Relaxed crystal structures

GdAgTi2O6 (Pmn21), relaxed in r2SCAN:
{"group": "Pmn2_1", "cell": {"a": 7.651, "b": 5.545, "c": 5.364}, "sites": [["Gd", "2a", 0, 0.8207, 0.99], ["Ag", "2a", 0, 0.2565, 0.5036], ["Ti", "4b", 0.2521, 0.7289, 0.487], ["O", "2a", 0, 0.2334, 0.0706], ["O", "2a", 0, 0.7268, 0.4158], ["O", "4b", 0.2186, 0.0364, 0.7319], ["O", "4b", 0.2974, 0.4458, 0.3107]]}

TlGdTi2O6 (Pmn21), relaxed in r2SCAN:
{"group": "Pmn2_1", "cell": {"a": 7.784, "b": 5.582, "c": 5.542}, "sites": [["Gd", "2a", 0, 0.8077, 0.99], ["Tl", "2a", 0, 0.2519, 0.5009], ["Ti", "4b", 0.2509, 0.7363, 0.4904], ["O", "2a", 0, 0.2272, 0.0426], ["O", "2a", 0, 0.7384, 0.4148], ["O", "4b", 0.2279, 0.0105, 0.7627], ["O", "4b", 0.2961, 0.4605, 0.3045]]}

GdBiFe2O6 (Pmn21), relaxed in r2SCAN:
{"group": "Pmn2_1", "cell": {"a": 7.714, "b": 5.65, "c": 5.378}, "sites": [["Gd", "2a", 0, 0.817, 0.984], ["Bi", "2a", 0, 0.2958, 0.5086], ["Fe", "4b", 0.2475, 0.7421, 0.5008], ["O", "2a", 0, 0.2149, 0.0992], ["O", "2a", 0, 0.7265, 0.4009], ["O", "4b", 0.1991, 0.0465, 0.705], ["O", "4b", 0.2977, 0.4415, 0.3156]]}

GdBiCr2O6 (Pmn21), relaxed in r2SCAN:
{"group": "Pmn2_1", "cell": {"a": 7.665, "b": 5.55, "c": 5.354}, "sites": [["Gd", "2a", 0, 0.8087, 0.986], ["Bi", "2a", 0, 0.301, 0.5089], ["Cr", "4b", 0.2492, 0.7485, 0.5018], ["O", "2a", 0, 0.2213, 0.0898], ["O", "2a", 0, 0.7277, 0.4065], ["O", "4b", 0.2042, 0.042, 0.7066], ["O", "4b", 0.2964, 0.4488, 0.3062]]}

GdCr2SbO6 (Pc), relaxed in r2SCAN:
{"group": "Pc", "cell": {"a": 5.329, "b": 5.571, "c": 9.245, "beta": 123.88}, "sites": [["Gd", "2a", 0, 0.1811, 0], ["Cr", "2a", 0.2262, 0.2539, 0.7447], ["Cr", "2a", 0.7276, 0.2432, 0.245], ["Sb", "2a", 0.5241, 0.3208, 0.5333], ["O", "2a", 0.0477, 0.0295, 0.2805], ["O", "2a", 0.3738, 0.4577, 0.1813], ["O", "2a", 0.482, 0.0491, 0.7017], ["O", "2a", 0.5711, 0.2869, 0.9931], ["O", "2a", 0.8886, 0.2281, 0.4957], ["O", "2a", 0.9213, 0.4337, 0.7677]]}

GdBiFe2O6 (Pmc21), relaxed in r2SCAN:
{"group": "Pmc2_1", "cell": {"a": 7.736, "b": 5.382, "c": 5.63}, "sites": [["Gd", "2a", 0, 0.7339, 0.06], ["Bi", "2b", 0.5, 0.7593, 0.952], ["Fe", "4c", 0.2457, 0.2503, -0.0003], ["O", "2a", 0, 0.8524, 0.4624], ["O", "2b", 0.5, 0.6543, 0.5217], ["O", "4c", 0.1926, 0.4505, 0.2917], ["O", "4c", 0.2918, 0.0612, 0.6877]]}

GdBiFe2O6 (Pm), relaxed in r2SCAN:
{"group": "Pm", "cell": {"a": 3.282, "b": 7.322, "c": 5.183, "beta": 100.49}, "sites": [["Gd", "1a", 0, 0, 0], ["Bi", "1b", 0.3512, 0.5, 0.9304], ["Fe", "2c", 0.5953, 0.2463, 0.4576], ["O", "1a", 0.6047, 0, 0.3337], ["O", "1b", 0.7739, 0.5, 0.6318], ["O", "2c", 0.0609, 0.2899, 0.2574], ["O", "2c", 0.4361, 0.193, 0.795]]}

LaGdFe2O6 (Pm), relaxed in r2SCAN:
{"group": "Pm", "cell": {"a": 3.395, "b": 7.144, "c": 5.351, "beta": 107.08}, "sites": [["Gd", "1a", 0, 0, 0], ["La", "1b", 0.4849, 0.5, 0.9762], ["Fe", "2c", 0.5673, 0.246, 0.4808], ["O", "1a", 0.6417, 0, 0.3436], ["O", "1b", 0.7569, 0.5, 0.592], ["O", "2c", 0.0909, 0.2979, 0.2019], ["O", "2c", 0.4032, 0.1874, 0.7773]]}

GdBiFe2O6 (P21/m), relaxed in r2SCAN:
{"group": "P2_1/m", "cell": {"a": 5.636, "b": 7.719, "c": 5.385, "beta": 89.7}, "sites": [["Gd", "2e", 0.0599, 0.25, 0.9851], ["Bi", "2e", 0.5542, 0.25, 0.5119], ["Fe", "2c", 0, 0, 0.5], ["Fe", "2b", 0.5, 0, 0], ["O", "2e", 0.4653, 0.25, 0.0982], ["O", "2e", 0.9737, 0.25, 0.4001], ["O", "4f", 0.2971, 0.0527, 0.7013], ["O", "4f", 0.8044, 0.0482, 0.8078]]}

PbGdFeTiO6 (P21), relaxed in r2SCAN:
{"group": "P2_1", "cell": {"a": 5.487, "b": 5.544, "c": 7.851, "beta": 90.08}, "sites": [["Gd", "2a", 0.743, 0.055, -0.0003], ["Pb", "2a", 0.7539, 1.0169, 0.4984], ["Fe", "2a", 0.2464, 0.0174, 0.247], ["Ti", "2a", 0.2442, 0.0139, 0.7528], ["O", "2a", 0.8354, 0.4732, 0.002], ["O", "2a", 0.7083, 0.4901, 0.494], ["O", "2a", 0.4688, 0.284, 0.1913], ["O", "2a", 0.4599, 0.2759, 0.8059], ["O", "2a", 0.0438, 0.6976, 0.2625], ["O", "2a", 0.0525, 0.7018, 0.7374]]}
